Relaxed structures from a DFT study of a free-standing (0001) film of 10 cation layers cut from wurtzite (P63mc) AlN; bare

They can include metastable forms, forms that only their symmetry keeps from distorting, and reference structures, such as a clean host or a free molecule. Many lattices were held, and may come from another functional. Learned potentials proposed many of the starting structures, and made any amorphous part.

A film (10 Al and 10 N atoms), relaxed in r2SCAN+rVV10:
20
Lattice="3.1017 0 0 1.5508 2.6861 0 0 0 36.6" pbc="T T F"
N 1.547 0.896 7.022
Al 3.098 1.791 7.339
N 3.098 1.791 9.314
Al 1.547 0.896 9.8
N 1.547 0.896 11.735
Al 3.098 1.791 12.268
N 3.098 1.791 14.197
Al 1.547 0.896 14.732
N 1.547 0.896 16.663
Al 3.098 1.792 17.199
N 3.098 1.792 19.129
Al 1.547 0.896 19.665
N 1.547 0.896 21.595
Al 3.098 1.792 22.131
N 3.098 1.792 24.061
Al 1.547 0.896 24.596
N 1.547 0.896 26.527
Al 3.098 1.792 27.063
N 3.098 1.792 29.008
Al 1.547 0.896 29.578

A film (10 Al and 10 N atoms), relaxed in r2SCAN+rVV10:
20
Lattice="3.1017 0 0 1.5508 2.6861 0 0 0 33.8" pbc="T T F"
N 1.547 0.894 7.014
Al 3.098 1.79 7.109
Al 1.547 0.894 9.226
N 3.098 1.79 9.241
N 1.547 0.894 11.425
Al 3.098 1.79 11.427
Al 1.547 0.894 13.614
N 3.098 1.79 13.614
N 1.547 0.894 15.804
Al 3.098 1.79 15.804
Al 1.547 0.895 17.996
N 3.098 1.79 17.995
N 1.547 0.895 20.185
Al 3.097 1.79 20.186
Al 1.547 0.895 22.373
N 3.097 1.79 22.375
N 1.547 0.895 24.559
Al 3.097 1.79 24.574
Al 1.547 0.895 26.691
N 3.097 1.79 26.786
